Relaxed structures from a DFT study of EtSH adsorbed on bare TiN(111), ending in Ti

They can include metastable forms and reference structures, such as a clean host or a free molecule. Learned potentials proposed many of the starting structures, and made any amorphous part.

A slab (C2H6N36O12STi48, net moment 0.4 μB), relaxed in r2SCAN+rVV10 with the first 48 atoms held:
105
Lattice="10.3475 0 0 -5.1737 8.9612 0 0 0 29" pbc="T T F"
O 1.725 0 5
O 6.898 0 5
O -0.862 1.494 5
O 4.311 1.494 5
O 1.725 2.987 5
O 6.898 2.987 5
O -0.862 4.481 5
O 4.311 4.481 5
O -3.449 5.974 5
O 1.725 5.974 5
O -0.862 7.468 5
O 4.311 7.468 5
Ti 3.449 0 5.95
Ti 8.623 0 5.95
Ti 0.862 1.494 5.95
Ti 6.036 1.494 5.95
Ti -1.725 2.987 5.95
Ti 3.449 2.987 5.95
Ti 0.862 4.481 5.95
Ti 6.036 4.481 5.95
Ti -1.725 5.974 5.95
Ti 3.449 5.974 5.95
Ti -4.311 7.468 5.95
Ti 0.862 7.468 5.95
N 0 0 7.17
N 5.174 0 7.17
N 2.587 1.494 7.17
N 7.761 1.494 7.17
N 0 2.987 7.17
N 5.174 2.987 7.17
N -2.587 4.481 7.17
N 2.587 4.481 7.17
N 0 5.974 7.17
N 5.174 5.974 7.17
N -2.587 7.468 7.17
N 2.587 7.468 7.17
Ti 1.725 0 8.389
Ti 6.898 0 8.389
Ti -0.862 1.494 8.389
Ti 4.311 1.494 8.389
Ti 1.725 2.987 8.389
Ti 6.898 2.987 8.389
Ti -0.862 4.481 8.389
Ti 4.311 4.481 8.389
Ti -3.449 5.974 8.389
Ti 1.725 5.974 8.389
Ti -0.862 7.468 8.389
Ti 4.311 7.468 8.389
N 3.451 0.006 9.623
N 8.621 0.007 9.627
N 0.862 1.497 9.63
N 6.037 1.497 9.626
N -1.713 2.987 9.634
N 3.452 2.998 9.627
N 0.861 4.472 9.636
N 6.047 4.489 9.621
N -1.715 5.969 9.628
N 3.446 5.979 9.621
N -4.31 7.476 9.62
N 0.855 7.467 9.627
Ti 2.589 1.495 10.838
Ti 5.173 5.988 10.844
Ti -2.575 7.465 10.837
Ti 5.174 0.014 10.852
Ti 10.34 0.008 10.864
Ti 7.748 1.505 10.857
Ti 0.008 2.966 10.901
Ti 5.184 3.003 10.854
Ti -2.561 4.472 10.882
Ti 2.588 4.498 10.87
Ti 0.004 5.946 10.882
Ti 2.579 7.471 10.862
N -3.436 8.948 12.014
N 6.892 0.002 12.082
N -0.847 1.49 12.133
N 4.311 1.519 12.061
N 1.731 2.979 12.112
N 6.9 3 12.069
N -0.848 4.481 12.125
N 4.326 4.511 12.058
N -3.435 5.972 12.057
N 1.72 5.989 12.072
N -0.867 7.469 12.074
N 4.289 7.467 12.066
Ti 8.601 0.006 13.181
Ti 6.053 1.498 13.2
Ti -1.704 2.976 13.246
Ti 3.479 2.99 13.163
Ti 0.842 4.481 13.243
Ti 6.025 4.489 13.176
Ti 3.456 5.98 13.177
Ti 0.848 7.477 13.188
Ti 6.026 7.465 13.197
Ti 3.401 0.034 13.289
Ti 0.968 1.399 13.349
Ti -1.792 6.088 13.253
H 5.192 0.022 14.168
H 7.734 1.47 14.186
H 2.762 1.607 14.176
H 5.138 5.962 14.155
C -2.677 7.476 14.635
C -3.454 8.653 14.777
S 0.023 3.024 14.955
H -2.315 6.933 15.523
H 1.532 0.124 15.758

A slab (C2H6N36O12STi48, net moment 6.9 μB), relaxed in r2SCAN+rVV10 with the first 48 atoms held:
105
Lattice="10.3475 0 0 -5.1737 8.9612 0 0 0 29" pbc="T T F"
O 1.725 0 5
O 6.898 0 5
O -0.862 1.494 5
O 4.311 1.494 5
O 1.725 2.987 5
O 6.898 2.987 5
O -0.862 4.481 5
O 4.311 4.481 5
O -3.449 5.974 5
O 1.725 5.974 5
O -0.862 7.468 5
O 4.311 7.468 5
Ti 3.449 0 5.95
Ti 8.623 0 5.95
Ti 0.862 1.494 5.95
Ti 6.036 1.494 5.95
Ti -1.725 2.987 5.95
Ti 3.449 2.987 5.95
Ti 0.862 4.481 5.95
Ti 6.036 4.481 5.95
Ti -1.725 5.974 5.95
Ti 3.449 5.974 5.95
Ti -4.311 7.468 5.95
Ti 0.862 7.468 5.95
N 0 0 7.17
N 5.174 0 7.17
N 2.587 1.494 7.17
N 7.761 1.494 7.17
N 0 2.987 7.17
N 5.174 2.987 7.17
N -2.587 4.481 7.17
N 2.587 4.481 7.17
N 0 5.974 7.17
N 5.174 5.974 7.17
N -2.587 7.468 7.17
N 2.587 7.468 7.17
Ti 1.725 0 8.389
Ti 6.898 0 8.389
Ti -0.862 1.494 8.389
Ti 4.311 1.494 8.389
Ti 1.725 2.987 8.389
Ti 6.898 2.987 8.389
Ti -0.862 4.481 8.389
Ti 4.311 4.481 8.389
Ti -3.449 5.974 8.389
Ti 1.725 5.974 8.389
Ti -0.862 7.468 8.389
Ti 4.311 7.468 8.389
N 3.452 0.005 9.629
N 0.861 1.496 9.63
N 6.036 1.497 9.627
N -1.722 2.991 9.626
N 3.446 2.992 9.628
N 0.862 4.483 9.63
N 6.038 4.483 9.629
N -1.722 5.981 9.627
N 3.45 5.976 9.633
N -4.309 7.469 9.632
N 0.866 7.473 9.63
N 3.456 8.956 9.625
Ti 7.769 1.478 10.848
Ti 5.175 5.969 10.848
Ti 5.178 0.006 10.874
Ti 2.584 1.494 10.864
Ti -0.003 2.989 10.873
Ti 5.165 2.991 10.861
Ti -2.583 4.49 10.86
Ti 2.584 4.488 10.873
Ti 0.002 5.977 10.863
Ti -2.589 7.474 10.871
Ti 2.59 7.463 10.871
Ti -5.169 8.956 10.872
N 6.91 2.975 12.007
N 1.736 0.021 12.089
N 6.899 0.01 12.086
N -0.864 1.503 12.085
N 4.318 1.498 12.086
N 1.72 2.99 12.084
N -0.864 4.483 12.086
N 4.315 4.482 12.102
N -3.444 5.974 12.1
N 1.71 5.979 12.093
N -0.856 7.475 12.082
N 4.315 7.469 12.106
Ti 3.461 0.013 13.21
Ti 8.612 0.037 13.207
Ti 0.851 1.5 13.21
Ti 6.068 1.554 13.22
Ti 3.437 2.972 13.205
Ti 8.572 3.001 13.221
Ti 0.855 4.487 13.212
Ti 6.057 4.462 13.238
Ti -1.69 5.988 13.209
Ti 3.464 5.973 13.22
Ti -4.3 7.46 13.211
Ti 0.877 7.488 13.21
H 6.9 3.013 14.375
S 5.184 5.984 14.914
H 7.294 5.036 16.768
C 5.351 5.975 16.752
H -3.005 6.805 16.771
H 4.793 5.1 17.086
H 4.843 6.879 17.09
C 6.808 5.934 17.154
H 6.889 5.929 18.243

A slab (C2H6N36O12STi48, net moment 5.2 μB), relaxed in rev-vdW-DF2 with the first 48 atoms held:
105
Lattice="10.362 0 0 -5.181 8.9737 0 0 0 29.0406" pbc="T T F"
O 1.727 0 5.007
O 6.908 0 5.007
O -0.863 1.496 5.007
O 4.317 1.496 5.007
O 1.727 2.991 5.007
O 6.908 2.991 5.007
O -0.863 4.487 5.007
O 4.317 4.487 5.007
O -3.454 5.982 5.007
O 1.727 5.982 5.007
O -0.863 7.479 5.007
O 4.317 7.479 5.007
Ti 3.454 0 5.958
Ti 8.635 0 5.958
Ti 0.863 1.496 5.958
Ti 6.045 1.496 5.958
Ti -1.727 2.991 5.958
Ti 3.454 2.991 5.958
Ti 0.863 4.487 5.958
Ti 6.045 4.487 5.958
Ti -1.727 5.982 5.958
Ti 3.454 5.982 5.958
Ti -4.317 7.479 5.958
Ti 0.863 7.479 5.958
N 0 0 7.18
N 5.181 0 7.18
N 2.591 1.496 7.18
N 7.772 1.496 7.18
N 0 2.991 7.18
N 5.181 2.991 7.18
N -2.591 4.487 7.18
N 2.591 4.487 7.18
N 0 5.982 7.18
N 5.181 5.982 7.18
N -2.591 7.479 7.18
N 2.591 7.479 7.18
Ti 1.727 0 8.401
Ti 6.908 0 8.401
Ti -0.863 1.496 8.401
Ti 4.317 1.496 8.401
Ti 1.727 2.991 8.401
Ti 6.908 2.991 8.401
Ti -0.863 4.487 8.401
Ti 4.317 4.487 8.401
Ti -3.454 5.982 8.401
Ti 1.727 5.982 8.401
Ti -0.863 7.479 8.401
Ti 4.317 7.479 8.401
N 3.457 0.005 9.642
N 8.639 0.002 9.64
N 0.865 1.498 9.642
N 6.047 1.498 9.642
N -1.723 2.993 9.641
N 3.457 2.995 9.64
N 0.864 4.49 9.641
N 6.047 4.49 9.64
N -1.727 5.986 9.64
N 3.452 5.986 9.638
N -4.315 7.481 9.641
N 0.864 7.481 9.64
Ti 0.005 0 10.884
Ti 5.18 0.001 10.885
Ti 2.594 1.499 10.88
Ti 7.774 1.493 10.878
Ti -0.001 2.992 10.884
Ti 5.186 2.994 10.883
Ti 2.59 4.49 10.88
Ti 7.771 4.482 10.882
Ti -0.001 5.984 10.877
Ti 5.178 5.983 10.862
Ti -2.592 7.486 10.884
Ti 2.59 7.478 10.881
N 1.739 0.015 12.111
N 6.911 0.005 12.115
N -0.861 1.499 12.113
N 4.32 1.5 12.113
N 1.73 2.995 12.114
N 6.92 2.985 12.111
N -0.864 4.492 12.111
N 4.318 4.497 12.11
N -3.457 5.987 12.095
N 1.726 5.987 12.107
N -0.863 7.481 12.112
N 4.319 7.478 12.112
Ti 3.462 0.006 13.22
Ti 8.639 0.008 13.219
Ti 0.87 1.498 13.219
Ti 6.052 1.509 13.218
Ti -1.719 2.999 13.218
Ti 3.46 3.002 13.216
Ti 0.868 4.502 13.217
Ti 6.05 4.503 13.229
Ti -1.724 5.99 13.216
Ti 3.458 5.991 13.201
Ti -4.309 7.478 13.232
Ti 0.868 7.481 13.218
S 5.971 5.986 15.16
H 3.681 6.032 15.868
H -3.404 5.977 16.137
C 4.62 5.944 16.448
H 4.545 3.79 16.628
H 4.741 6.863 17.043
C 4.673 4.675 17.27
H 5.634 4.582 17.799
H 3.87 4.678 18.023

A slab (C2H6N36O12STi48, net moment 4.8 μB), relaxed in vdW-DF2 with the first 48 atoms held:
105
Lattice="10.6041 0 0 -5.3021 9.1834 0 0 0 29.7192" pbc="T T F"
O 1.768 0 5.124
O 7.069 0 5.124
O -0.883 1.531 5.124
O 4.418 1.531 5.124
O 1.768 3.061 5.124
O 7.069 3.061 5.124
O -0.883 4.592 5.124
O 4.418 4.592 5.124
O -3.535 6.122 5.124
O 1.768 6.122 5.124
O -0.883 7.653 5.124
O 4.418 7.653 5.124
Ti 3.534 0 6.098
Ti 8.837 0 6.098
Ti 0.883 1.531 6.098
Ti 6.186 1.531 6.098
Ti -1.768 3.061 6.098
Ti 3.534 3.061 6.098
Ti 0.883 4.592 6.098
Ti 6.186 4.592 6.098
Ti -1.768 6.122 6.098
Ti 3.534 6.122 6.098
Ti -4.418 7.653 6.098
Ti 0.883 7.653 6.098
N 0 0 7.348
N 5.302 0 7.348
N 2.651 1.531 7.348
N 7.953 1.531 7.348
N 0 3.061 7.348
N 5.302 3.061 7.348
N -2.651 4.592 7.348
N 2.651 4.592 7.348
N 0 6.122 7.348
N 5.302 6.122 7.348
N -2.651 7.653 7.348
N 2.651 7.653 7.348
Ti 1.768 0 8.597
Ti 7.069 0 8.597
Ti -0.883 1.531 8.597
Ti 4.418 1.531 8.597
Ti 1.768 3.061 8.597
Ti 7.069 3.061 8.597
Ti -0.883 4.592 8.597
Ti 4.418 4.592 8.597
Ti -3.535 6.122 8.597
Ti 1.768 6.122 8.597
Ti -0.883 7.653 8.597
Ti 4.418 7.653 8.597
N 3.537 0.004 9.864
N 8.841 0.002 9.862
N 0.885 1.531 9.863
N 6.188 1.534 9.863
N -1.765 3.063 9.863
N 3.538 3.064 9.862
N 0.884 4.593 9.861
N 6.187 4.596 9.864
N -1.769 6.125 9.861
N 3.535 6.125 9.86
N -4.417 7.653 9.865
N 0.884 7.656 9.86
Ti 5.301 0.001 11.134
Ti 2.655 1.534 11.13
Ti 7.956 1.528 11.128
Ti -0.001 3.061 11.134
Ti 5.306 3.066 11.137
Ti 2.649 4.592 11.127
Ti 7.949 4.586 11.136
Ti 0.001 6.123 11.124
Ti 5.302 6.122 11.123
Ti -2.656 7.66 11.138
Ti 2.649 7.654 11.129
Ti -5.298 9.179 11.138
N 1.778 0.012 12.392
N 7.071 0.006 12.396
N -0.882 1.533 12.394
N 4.42 1.535 12.393
N 1.769 3.062 12.396
N 7.08 3.056 12.393
N -0.883 4.595 12.388
N 4.421 4.601 12.397
N 1.762 6.125 12.383
N 7.066 6.125 12.384
N -0.883 7.656 12.388
N 4.422 7.651 12.399
Ti 3.544 0.005 13.526
Ti 8.84 0.006 13.525
Ti 0.89 1.529 13.525
Ti 6.193 1.547 13.524
Ti -1.758 3.069 13.525
Ti 3.539 3.072 13.523
Ti 0.886 4.604 13.524
Ti -1.753 6.129 13.517
Ti 3.521 6.13 13.496
Ti 0.886 7.657 13.525
Ti 6.196 4.601 13.561
Ti -4.405 7.658 13.563
S 6.176 6.126 15.551
H 3.906 6.192 16.394
H -3.41 6.123 16.485
C 4.854 6.103 16.93
H 4.757 3.946 17.16
H 5.023 7.013 17.507
C 4.936 4.833 17.772
H 5.915 4.734 18.248
H 4.18 4.864 18.562

A slab (C2H6N36O12STi48), relaxed in rev-vdW-DF2 with the first 48 atoms held:
105
Lattice="10.362 0 0 -5.181 8.9737 0 0 0 29.0406" pbc="T T F"
O 1.727 0 5.007
O 6.908 0 5.007
O -0.863 1.496 5.007
O 4.317 1.496 5.007
O 1.727 2.991 5.007
O 6.908 2.991 5.007
O -0.863 4.487 5.007
O 4.317 4.487 5.007
O -3.454 5.982 5.007
O 1.727 5.982 5.007
O -0.863 7.479 5.007
O 4.317 7.479 5.007
Ti 3.454 0 5.958
Ti 8.635 0 5.958
Ti 0.863 1.496 5.958
Ti 6.045 1.496 5.958
Ti -1.727 2.991 5.958
Ti 3.454 2.991 5.958
Ti 0.863 4.487 5.958
Ti 6.045 4.487 5.958
Ti -1.727 5.982 5.958
Ti 3.454 5.982 5.958
Ti -4.317 7.479 5.958
Ti 0.863 7.479 5.958
N 0 0 7.18
N 5.181 0 7.18
N 2.591 1.496 7.18
N 7.772 1.496 7.18
N 0 2.991 7.18
N 5.181 2.991 7.18
N -2.591 4.487 7.18
N 2.591 4.487 7.18
N 0 5.982 7.18
N 5.181 5.982 7.18
N -2.591 7.479 7.18
N 2.591 7.479 7.18
Ti 1.727 0 8.401
Ti 6.908 0 8.401
Ti -0.863 1.496 8.401
Ti 4.317 1.496 8.401
Ti 1.727 2.991 8.401
Ti 6.908 2.991 8.401
Ti -0.863 4.487 8.401
Ti 4.317 4.487 8.401
Ti -3.454 5.982 8.401
Ti 1.727 5.982 8.401
Ti -0.863 7.479 8.401
Ti 4.317 7.479 8.401
N 3.456 0.005 9.637
N 8.632 0.006 9.641
N 0.863 1.499 9.644
N 6.045 1.499 9.64
N -1.716 2.99 9.647
N 3.457 3.002 9.64
N 0.863 4.479 9.65
N 6.057 4.494 9.636
N -1.717 5.976 9.641
N 3.45 5.987 9.636
N -4.316 7.486 9.634
N 0.856 7.478 9.641
Ti 5.181 0.014 10.868
Ti 10.354 0.006 10.88
Ti 2.592 1.497 10.854
Ti 7.761 1.507 10.874
Ti 0.007 2.973 10.911
Ti 5.192 3.007 10.87
Ti -2.565 4.475 10.895
Ti 2.592 4.503 10.886
Ti 0.006 5.958 10.894
Ti 5.18 5.994 10.856
Ti -2.58 7.475 10.85
Ti 2.582 7.48 10.876
N -3.442 8.961 12.032
N 6.903 -0.001 12.105
N 4.316 1.52 12.086
N 1.734 2.983 12.131
N 6.911 3.006 12.1
N -0.853 4.489 12.144
N 4.33 4.516 12.083
N -3.439 5.979 12.078
N 1.723 5.995 12.101
N -0.868 7.478 12.096
N 4.295 7.479 12.092
N -0.844 1.489 12.15
Ti 8.614 0.012 13.199
Ti 6.063 1.491 13.213
Ti 3.48 2.988 13.177
Ti 0.838 4.475 13.248
Ti 6.03 4.503 13.188
Ti 3.469 5.99 13.187
Ti 0.845 7.492 13.201
Ti 6.042 7.474 13.208
Ti 3.403 0.026 13.297
Ti -1.697 2.967 13.258
Ti -1.795 6.098 13.263
Ti 0.967 1.411 13.352
H 5.195 0.02 14.2
H 7.744 1.473 14.219
H 2.755 1.603 14.203
H 5.147 5.974 14.187
C -2.682 7.487 14.661
C -3.466 8.66 14.803
S 0.022 3.043 14.981
H -2.31 6.94 15.553
H 1.525 0.128 15.789

A slab (C2H6N36O12STi48), relaxed in vdW-DF2 with the first 48 atoms held:
105
Lattice="10.6041 0 0 -5.3021 9.1834 0 0 0 29.7192" pbc="T T F"
O 1.768 0 5.124
O 7.069 0 5.124
O -0.883 1.531 5.124
O 4.418 1.531 5.124
O 1.768 3.061 5.124
O 7.069 3.061 5.124
O -0.883 4.592 5.124
O 4.418 4.592 5.124
O -3.535 6.122 5.124
O 1.768 6.122 5.124
O -0.883 7.653 5.124
O 4.418 7.653 5.124
Ti 3.534 0 6.098
Ti 8.837 0 6.098
Ti 0.883 1.531 6.098
Ti 6.186 1.531 6.098
Ti -1.768 3.061 6.098
Ti 3.534 3.061 6.098
Ti 0.883 4.592 6.098
Ti 6.186 4.592 6.098
Ti -1.768 6.122 6.098
Ti 3.534 6.122 6.098
Ti -4.418 7.653 6.098
Ti 0.883 7.653 6.098
N 0 0 7.348
N 5.302 0 7.348
N 2.651 1.531 7.348
N 7.953 1.531 7.348
N 0 3.061 7.348
N 5.302 3.061 7.348
N -2.651 4.592 7.348
N 2.651 4.592 7.348
N 0 6.122 7.348
N 5.302 6.122 7.348
N -2.651 7.653 7.348
N 2.651 7.653 7.348
Ti 1.768 0 8.597
Ti 7.069 0 8.597
Ti -0.883 1.531 8.597
Ti 4.418 1.531 8.597
Ti 1.768 3.061 8.597
Ti 7.069 3.061 8.597
Ti -0.883 4.592 8.597
Ti 4.418 4.592 8.597
Ti -3.535 6.122 8.597
Ti 1.768 6.122 8.597
Ti -0.883 7.653 8.597
Ti 4.418 7.653 8.597
N 3.536 0.005 9.859
N 8.836 0.007 9.864
N 0.884 1.533 9.868
N 6.186 1.533 9.861
N -1.756 3.061 9.872
N 3.536 3.071 9.862
N 0.882 4.582 9.874
N 6.198 4.6 9.857
N -1.759 6.117 9.866
N 3.532 6.126 9.856
N -4.417 7.661 9.857
N 0.875 7.651 9.863
Ti -0.006 0.009 11.134
Ti 5.301 0.014 11.115
Ti 2.651 1.528 11.103
Ti 7.935 1.545 11.116
Ti 5.313 3.077 11.114
Ti 2.652 4.612 11.134
Ti 5.302 6.136 11.105
Ti -2.64 7.653 11.104
Ti 2.643 7.657 11.122
Ti 0.01 3.035 11.172
Ti -2.622 4.579 11.154
Ti 0.004 6.089 11.15
N -3.521 9.168 12.316
N -0.866 1.525 12.436
N 4.42 1.554 12.361
N 1.774 3.055 12.416
N 7.071 3.075 12.375
N -0.87 4.59 12.433
N 4.429 4.622 12.359
N -3.523 6.118 12.36
N 1.762 6.135 12.377
N -0.889 7.651 12.377
N 4.395 7.652 12.373
N 1.761 9.182 12.383
Ti 8.811 0.011 13.491
Ti 6.205 1.533 13.52
Ti 3.566 3.056 13.471
Ti 6.165 4.596 13.491
Ti 3.539 6.128 13.494
Ti 6.17 7.645 13.527
Ti 0.866 7.66 13.502
Ti 3.488 0.035 13.625
Ti -1.741 3.04 13.575
Ti 0.856 4.587 13.568
Ti -1.846 6.252 13.573
Ti 1.011 1.417 13.699
H 5.325 0.02 14.491
H 7.927 1.495 14.505
H 2.844 1.663 14.508
H 5.261 6.101 14.473
C -2.746 7.659 15
C -3.535 8.828 15.15
S 0.023 3.11 15.315
H -2.385 7.127 15.893
H 1.58 0.066 16.136
